Relaxed structures: amorphous Si43Te57 oxide

A learned potential made each cell by melting and quenching, and DFT then relaxed it at 0 K.

A cell of the glass, with its volume free (O66Si14Te19), relaxed in r2SCAN+rVV10:
99
Lattice="11.3367 0 0 0 11.3367 0 0 0 11.3367" pbc="T T T"
Si 3.663 8.839 0.129
O 3.85 7.229 0.174
O 2.127 9.325 0.285
O 4.345 0.572 0.553
O 6.006 2.657 0.703
Te 5.651 6.601 0.652
O 0.197 11.085 0.908
O 7.259 5.097 1.025
O 4.816 4.923 1.192
Te 9.543 5.889 1.272
O 9.043 8.097 1.274
O 1.878 2.838 1.441
O 4.601 9.408 1.36
Si 6.175 4.018 1.544
Si 1.32 10.079 1.5
O 0.083 6.254 1.561
O 9.728 3.954 1.686
O 6.502 0.102 2.061
O 0.418 8.959 2.279
Te 4.545 11.118 2.279
O 8.721 1.577 2.419
O 2.393 10.923 2.374
O 2.588 7.277 2.533
Si 9.662 2.825 2.834
O 8.728 10.277 2.847
Si 7.857 0.292 2.938
O 5.316 6.836 2.884
O 8.941 6.271 3.004
Te 8.331 8.326 3.004
O 4.181 2.102 3.141
O 11.172 2.296 3.117
O 6.405 3.677 3.118
Te 1.74 2.303 3.199
Te 0.829 7.341 3.181
O 1.978 4.098 3.948
Te 4.104 7.715 3.959
O 9.129 3.416 4.279
O 9.739 8.278 4.342
Te 5.432 2.669 4.423
O 7.336 0.782 4.467
O 1.575 8.638 4.665
O 3.082 6.36 4.903
O 4.452 4.172 5.044
Si 2.948 4.762 5.101
O 4.857 0.138 5.368
O 5.376 7.559 5.534
O 8.412 10.081 5.521
Te 10.271 4.244 5.559
O 9.149 5.784 5.833
Si 9.516 8.985 5.822
O 0.062 2.391 5.963
Te 3.139 11.261 6.007
O 2.695 1.776 6.099
Si 0.982 8.545 6.156
Te 7.213 0.078 6.285
O 10.981 9.454 6.28
O 0.569 6.963 6.514
O 2.255 4.597 6.559
O 8.811 0.979 6.797
O 9.17 3.591 6.956
O 8.973 8.043 7.014
O 6.212 1.798 7.08
Si 5.67 7.192 7.064
Si 8.623 6.477 7.197
O 7.023 6.337 7.263
O 2.047 8.999 7.271
O 0.945 0.172 7.378
Te 1.096 2.13 7.485
Si 9.112 2.205 7.816
Te 1.68 6.061 7.833
O 4.553 6.224 7.76
O 0.243 4.675 7.878
O 5.778 8.588 7.908
O 3.448 11.187 7.951
Si 6.306 2.447 8.549
O 10.541 2.014 8.567
O 5.548 3.875 8.574
O 9.252 5.983 8.605
O 7.949 10.313 8.629
Te 1.768 10.47 8.838
O 7.918 2.488 8.897
Si 4.779 5.22 9.041
Te 5.863 9.99 9.17
O 3.223 4.977 9.512
Te 10.648 4.987 9.568
O 0.467 6.475 9.582
O 10.78 10.475 9.553
O 5.597 1.539 9.73
O 1.399 0.761 9.931
O 4.156 9.384 10.017
Te 8.867 9.541 10.111
O 5.722 5.922 10.155
O 0.92 3.774 10.379
O 6.833 9.159 10.583
Te 10.867 0.681 10.727
O 3.597 2.829 10.799
Si 4.885 1.918 11.142
O 8.952 11.11 11.133
Te 2.453 4.257 11.329

A cell of the glass, with its volume free (O66Si14Te19), relaxed in r2SCAN+rVV10:
99
Lattice="11.4148 0 0 0 11.4148 0 0 0 11.4148" pbc="T T T"
O 6.132 5.433 0.43
O 4.522 2.442 0.503
O 0.231 0.018 0.874
Te 6.46 2.415 0.947
Te 10.568 7.651 0.891
Si 3.133 1.762 0.968
Te 1.045 4.129 1.009
Te 6.604 9.037 1.234
O 5.061 10.285 1.276
O 7.753 7.365 1.502
O 8.645 2.166 1.634
Te 9.819 11.056 1.585
O 2.033 2.71 1.791
O 8.499 4.935 1.89
O 10.521 9.283 2.019
O 0.198 6.774 2.088
O 3.51 0.713 2.167
O 6.136 1.117 2.283
O 10.974 3.569 2.386
Te 6.779 5.872 2.353
Si 4.948 11.408 2.413
O 6.298 3.756 2.847
Te 9.173 3.417 2.911
O 5.803 8.397 2.862
O 8.138 10.5 2.977
O 10.412 0.349 3.265
O 3.462 4.204 3.728
Te 1.018 0.769 3.756
O 3.173 9.319 3.783
O 5.231 10.903 3.944
Te 1.526 5.002 4.189
O 7.727 6.312 4.21
Te 1.468 8.796 4.399
Te 4.921 3.343 4.52
Te 5.105 9.144 4.642
O 2.771 1.382 4.733
O 11.014 5.42 4.746
Te 8.647 10.15 4.748
O 2.266 6.609 4.778
O 0.918 10.63 4.872
O 0.36 1.924 5.09
O 5.542 5.033 5.193
O 7.109 9.191 5.196
Si 7.045 5.591 5.468
O 8.047 0.301 5.711
O 8.062 4.309 5.736
O 10.952 8.068 5.71
O 1.598 4.147 5.899
Te 10.16 6.468 6.064
O 2.122 8.799 6.221
Te 2.17 2.313 6.276
O 3.933 3.088 6.299
O 4.852 10.295 6.531
O 6.98 6.482 6.807
O 8.899 2.237 7.163
Si 8.004 3.56 7.161
Te 2.405 7.143 7.164
Si 8.545 0.648 7.256
O 4.226 7.458 7.308
O 6.413 3.386 7.421
O 11.345 5.897 7.498
O 9.754 11.089 7.679
O 8.669 4.649 8.208
Si 7.089 7.248 8.221
O 6.397 8.71 8.15
Te 4.639 9.464 8.189
O 7.398 0.535 8.4
O 0.134 3.384 8.641
O 8.654 7.505 8.6
O 10.961 8.86 8.688
Si 5.599 3.284 8.833
Si 0.23 5.019 8.826
O 2.017 8.106 8.809
O 4.247 4.159 8.977
Te 9.207 9.521 9.035
O 5.179 1.754 9.084
O 1.825 5.346 9.079
O 6.401 6.385 9.425
O 5.455 10.637 9.54
Si 6.245 0.614 9.551
Si 0.849 8.81 9.684
O 11.392 0.984 9.802
Si 10.94 2.52 9.885
O 6.798 3.632 9.901
Si 3.166 4.914 9.927
O 9.321 2.776 10.024
O 10.616 5.328 10.046
Te 8.575 4.549 10.104
O 1.389 10.276 10.095
O 3.951 6.223 10.467
Si 5.52 6.509 10.814
Si 0.979 0.213 10.864
O 9.65 9.66 10.851
O 6.821 0.914 11.044
O 2.555 4.009 11.104
O 0.624 7.97 11.065
O 2.351 1.039 11.157
O 0.102 2.959 11.332
O 5.543 8.036 11.381

A cell of the glass, with its volume free (O68Si15Te19), relaxed in r2SCAN+rVV10:
102
Lattice="11.5372 0 0 0 11.5372 0 0 0 11.5372" pbc="T T T"
O 1.884 2.367 0.228
O 6.162 4.706 0.407
Si 9.883 9.795 0.545
O 5.971 10.273 0.539
O 2.101 4.981 0.734
Si 11.146 7.097 0.723
Te 7.65 3.422 0.814
O 9.942 8.192 0.816
O 1.092 7.727 0.996
O 11.09 3.626 1.055
O 8.754 4.985 1.476
O 0.695 0.534 1.567
Te 5.83 0.241 1.68
Si 10.251 4.64 2.029
O 10.956 6.097 2.013
O 9.814 10.503 2.01
Te 2.09 1.543 2.279
Si 2.568 4.81 2.279
O 7.509 0.254 2.401
O 4.178 4.754 2.437
O 6.549 3.426 2.462
Si 1.749 7.693 2.496
O 3.051 8.638 2.456
Te 5.013 8.521 2.687
O 6.422 6.175 2.821
O 1.864 3.432 2.886
O 5 10.447 2.921
Si 5.696 4.693 3.009
O 2.068 6.185 3.016
O 7.333 8.717 3.016
Te 8.152 7.032 3.298
O 0.606 8.436 3.392
O 10.133 4.018 3.508
Te 8.927 10.443 3.656
O 1.508 0.91 4.049
O 9.634 8.647 4.033
O 10.691 11.044 4.382
O 4.831 8.277 4.506
O 5.623 4.407 4.602
Si 0.167 0.66 4.943
Si 9.936 3.308 4.963
O 10.92 2.043 5.055
O 7.741 6.6 5.103
Te 11.458 8.495 5.133
O 8.416 2.892 5.241
O 10.883 6.694 5.269
Te 3.856 10.233 5.292
O 3.585 5.839 5.373
O 1.793 7.872 5.684
O 4.027 0.686 5.833
O 5.739 10.405 5.753
Si 4.857 4.986 5.886
O 10.432 4.332 6.11
Si 2.442 6.526 6.277
O 0.659 0.107 6.407
O 6.791 1.196 6.436
O 1.302 5.365 6.448
Si 11.238 5.637 6.483
O 4.407 3.664 6.743
O 8.958 8.332 6.714
O 5.82 5.852 6.832
Te 7.169 7.312 6.786
Te 7.354 2.916 6.962
O 3.619 9.99 7.117
Te 5.207 0.122 7.271
Te 2.922 2.939 7.716
O 3.131 6.768 7.741
O 10.698 9.898 7.727
O 8.164 6.049 7.789
O 9.052 2.82 7.861
Si 0.05 11.248 7.872
O 10.972 6.216 7.969
Si 9.334 9.112 8.079
O 10.568 0.838 8.373
O 3.853 1.548 8.458
O 8.042 9.961 8.549
O 6.53 2.368 8.791
O 1.186 11.037 9
Si 9.815 2.071 9.1
O 3.031 4.186 9.12
Te 9.546 6.172 9.346
O 9.638 8.067 9.324
Te 2.567 6.372 9.512
O 4.765 9.627 9.6
O 2.202 8.344 9.755
O 6.537 11.503 9.825
O 10.917 2.947 9.869
Si 7.068 1.484 10.021
O 8.697 1.455 10.11
Te 6.398 5.214 10.107
O 4.208 6.681 10.332
O 7.448 6.741 10.332
Te 7.002 9.749 10.284
O 7.944 4.073 10.388
Te 0.893 0.089 10.892
O 11.069 6.306 10.863
Te 3.558 9.075 10.859
Te 0.857 3.84 11.17
O 8.616 10.285 11.237
O 11.269 10.156 11.303
O 2.538 10.78 11.309
O 6.424 1.907 11.471

A cell of the glass, with its volume free (O66Si14Te19), relaxed in r2SCAN+rVV10:
99
Lattice="11.2929 0 0 0 11.2929 0 0 0 11.2929" pbc="T T T"
Si 10.363 9.413 0.07
Si 0.637 6.88 0.219
O 4.949 7.742 0.297
O 7.06 1.253 0.577
Si 1.459 11.063 0.712
O 9.525 2.155 0.788
Te 0.29 2.891 0.814
O 11.053 8.135 0.754
O 9.225 9.965 1.088
O 4.161 5.186 1.222
O 2.065 3.675 1.295
O 1.756 6.388 1.269
O 0.98 1.19 1.407
O 6.562 6.235 1.721
O 6.882 9.044 1.705
Si 2.616 5.119 1.755
O 1.775 9.878 1.788
O 6.798 3.608 1.878
Te 5.381 8.006 2.266
Si 8.377 9.278 2.303
Te 7.292 1.833 2.408
O 4.509 9.839 2.463
O 5.547 1.012 2.64
O 11.075 3.363 2.572
Si 6.891 5.023 2.75
O 9.043 7.903 2.751
O 2.636 5.226 3.376
O 8.341 5.196 3.425
O 11.017 10.261 3.443
O 8.396 10.469 3.439
Si 4.794 11.093 3.417
Te 9.909 6.385 3.539
O 0.729 7.77 3.515
Te 1.499 9.448 3.625
O 9.919 1.333 3.801
O 3.332 0.402 3.901
O 5.706 4.946 3.89
Si 11.022 2.517 3.978
O 6.66 7.808 4.07
Si 9.777 11.045 4.113
O 3.211 7.896 4.303
O 1.147 1.912 4.443
O 6.803 2.502 4.429
O 3.807 2.996 4.431
O 5.578 10.491 4.739
Te 2.232 6.394 4.817
O 10.385 3.641 4.968
Te 5.485 3.565 5.216
O 9.802 6.829 5.27
Te 2.918 1.526 5.394
O 9.697 10.819 5.705
O 3.699 5.668 5.832
Te 5.891 7.86 5.75
O 4.925 1.417 6.107
O 2.634 10.53 6.406
Te 6.314 11.248 6.364
Si 9.784 3.623 6.476
O 7.066 9.205 6.462
O 8.235 4.137 6.615
O 6.837 6.407 6.578
Te 11.069 9.755 6.665
O 9.902 2.069 6.989
O 10.712 4.537 7.406
O 9.651 8.759 7.382
Si 7.535 5.294 7.563
O 5.159 10.556 7.67
O 1.985 6.344 7.817
O 3.914 8.197 7.77
O 1.111 2.206 7.926
Te 3.801 5.838 7.938
O 11.187 11.173 7.905
O 3.18 3.925 7.983
O 1.071 8.82 8.034
Te 3.308 9.939 8.047
Si 10.934 1.487 8.106
O 6.292 4.526 8.341
O 7.989 10.885 8.483
O 8.494 5.953 8.646
Te 8.235 9.075 8.62
O 10.87 6.718 8.734
Si 1.055 7.349 8.714
Si 1.933 3.291 8.848
Te 6.018 2.624 8.949
Te 10.327 4.997 9.305
O 0.977 4.391 9.509
O 10.391 1.79 9.595
O 7.805 2.584 9.691
O 4.961 0.959 9.817
O 3.671 5.926 9.957
O 9.624 9.119 9.966
O 2.51 2.381 10.088
O 1.493 7.483 10.255
O 5.1 3.406 10.39
Te 8.716 1.161 10.689
Te 5.21 5.901 11.095
O 0.202 10.557 11.102
O 2.82 0.041 11.173
Te 3.918 1.706 11.179
O 10.876 5.684 11.244

A cell of the glass, with its volume free (O66Si14Te19), relaxed in r2SCAN+rVV10:
99
Lattice="11.4584 0 0 0 11.4584 0 0 0 11.4584" pbc="T T T"
O 3.768 1.907 0.139
O 7.439 10.134 0.333
O 2.703 4.313 0.418
O 6.729 7.293 0.377
Te 5.892 9.05 0.543
O 10.48 6.55 0.67
O 4.543 6.087 1.13
O 7.945 1.466 1.186
O 6.826 4.675 1.156
Si 10.844 3.188 1.334
O 9.33 3.808 1.341
Si 6.165 6.097 1.347
O 5.269 0.229 1.408
Te 11.119 10.765 1.444
Si 3.413 5.066 1.642
O 3.709 9.161 1.681
O 10.704 1.631 1.755
O 11.205 8.815 1.912
Si 10.441 7.402 2.042
O 0.289 4.011 2.36
O 2.215 5.86 2.417
O 6.349 9.107 2.397
O 8.889 7.627 2.495
O 4.096 4.003 2.6
O 9.593 10.913 2.66
Te 8.755 1.201 2.822
O 6.309 6.611 2.91
Si 5.627 0.449 2.981
Si 0.86 5.286 3.128
O 11.226 6.491 3.172
O 7.167 0.161 3.428
O 5.307 1.941 3.517
Te 3.841 9.214 3.524
Te 7.453 7.911 3.665
O 4.667 10.912 3.835
Si 4.781 3.396 3.905
O 2.133 9.868 3.884
O 5.979 4.356 4.395
O 1.214 4.695 4.592
O 8.005 6.286 4.727
O 3.605 3.353 5.024
Si 7.148 5.016 5.279
O 8.343 3.906 5.421
Si 2.326 4.127 5.641
O 1.87 7.973 5.739
O 8.612 1.159 5.777
Te 1.472 9.902 5.92
O 10.593 2.87 6.222
Te 10.332 6.188 6.246
O 2.841 5.496 6.333
O 8.176 9.992 6.4
O 3.161 10.567 6.386
Te 7.127 0.163 6.543
O 9.921 7.99 6.526
O 6.538 2.298 6.596
O 1.684 3.05 6.663
O 6.417 5.482 6.671
Te 8.745 2.769 6.897
Si 2.007 6.801 6.872
Si 0.315 2.397 7.255
O 0.51 6.265 7.3
O 0.25 0.79 7.45
O 9.307 5.422 7.595
O 7.347 7.788 7.558
Te 5.234 3.05 7.841
O 1.179 9.551 7.828
O 4.808 0.968 7.987
Te 8.755 8.98 7.987
O 2.931 7.344 8.061
O 7.875 0.678 8.207
Te 7.066 5.989 8.446
Te 3.892 10.845 8.503
O 6.783 3.854 8.616
O 0.019 3.122 8.693
O 2.312 0.334 8.894
O 5.252 6.432 8.97
Te 0.521 10.962 9.1
O 7.217 9.857 9.214
Si 3.656 6.533 9.266
O 2.972 5.084 9.434
O 9.292 7.572 9.675
O 4.751 3.175 9.762
Si 11 2.461 10.108
O 0.658 7.399 10.109
O 9.396 2.405 10.223
Te 10.374 6.179 10.224
O 0.375 1.102 10.337
Te 2.938 3.242 10.342
Te 7.867 11.342 10.29
O 3.454 7.604 10.513
O 4.305 10.967 10.471
O 6.307 1.022 10.556
O 8.658 5.132 10.574
O 1.639 9.939 10.646
O 0.051 3.444 11.321
Te 1.806 8.205 11.335
Si 4.878 0.751 11.362
Te 8.017 3.524 11.4
O 10.197 10.504 11.374

A cell of the glass, with its volume free (O68Si15Te19), relaxed in r2SCAN+rVV10:
102
Lattice="11.4603 0 0 0 11.4603 0 0 0 11.4603" pbc="T T T"
Si 8.485 3.369 0.098
O 9.762 4.376 0.094
O 4.485 6.144 0.273
Te 2.594 6.629 0.321
O 0.115 6.253 0.436
O 2.442 9.972 0.425
Te 0.237 4.265 0.548
Te 6.272 6.837 0.572
Te 9.172 0.123 0.88
O 0.408 1.462 1.035
O 9.595 7.973 1.044
O 7.731 3.507 1.549
O 5.893 8.234 1.682
O 0.168 9.827 1.751
Si 1.746 10.057 1.904
O 2.684 2.568 2.001
O 7.849 0.91 2.058
Si 1.511 1.526 2.239
O 2.118 0.051 2.518
O 9.037 10.165 2.467
Si 8.118 2.402 2.676
Te 4.013 4 2.669
O 9.729 2.501 2.849
O 2.462 5.084 2.949
Te 10.283 8.766 2.863
O 2.436 8.974 2.927
O 5.168 5.623 3.429
O 8.385 7.932 3.444
Te 7.062 9.282 3.456
O 0.654 1.903 3.576
O 11.159 4.399 3.814
O 5.824 0.419 4.021
Si 10.828 2.795 3.992
O 7.414 2.731 4.075
O 4.356 3.095 4.274
O 10.833 10.104 4.425
Si 5.003 6.749 4.544
O 5.934 8.06 4.45
Si 2.743 8.701 4.502
Te 1.051 5.54 4.55
O 3.418 7.229 4.649
O 10.524 6.822 4.958
O 3.811 9.778 5.107
O 7.886 9.808 5.131
Te 6.128 1.766 5.173
Te 2.659 1.394 5.324
O 1.857 3.924 5.273
O 1.41 8.783 5.426
O 10.389 2.341 5.458
Si 0.423 10.136 5.629
O 1.576 11.325 5.599
Te 8.98 6.483 5.85
O 9.209 4.574 5.96
O 5.397 6.217 6.071
O 4.142 0.684 6.32
O 7.509 0.764 6.317
Si 7.42 10.608 6.445
O 0.783 5.493 6.583
O 5.867 10.179 6.751
O 2.206 2.252 6.934
Si 1.497 3.835 6.94
Te 4.036 10.17 6.965
O 11.243 10.399 7.085
Te 9.717 3.137 7.163
Si 5.337 7.047 7.497
O 4.203 8.188 7.452
O 0.072 3.301 7.585
Te 4.634 4.097 7.645
O 9.625 6.882 7.62
O 8.281 9.989 7.686
O 6.628 3.751 7.779
O 6.803 7.678 7.862
O 2.587 4.469 8.037
O 0.526 8.211 8.046
Te 1.685 6.743 8.234
O 4.903 5.804 8.498
O 9.448 4.466 8.657
Si 10.096 5.917 8.872
Te 11.294 9.801 8.993
O 0.265 5.801 9.117
O 4.768 2.989 9.24
Te 7.654 8.844 9.157
Te 6.649 2.429 9.264
O 1.697 10.184 9.254
O 6.364 10.248 9.363
O 2.543 7.198 10
O 4.091 10.791 10.015
O 11.073 0.394 10.12
O 9.552 6.723 10.182
O 0.418 3.051 10.503
O 7.282 3.759 10.479
O 6.286 7.907 10.484
Si 2.552 10.829 10.489
O 2.131 0.922 10.68
O 0.004 8.547 10.658
O 5.907 1.249 10.844
Si 0.587 1.436 10.836
Te 5.758 10.868 11.094
O 8.91 1.847 11.238
Si 10.521 7.434 11.318
O 7.898 10.647 11.338
O 2.14 4.831 11.434
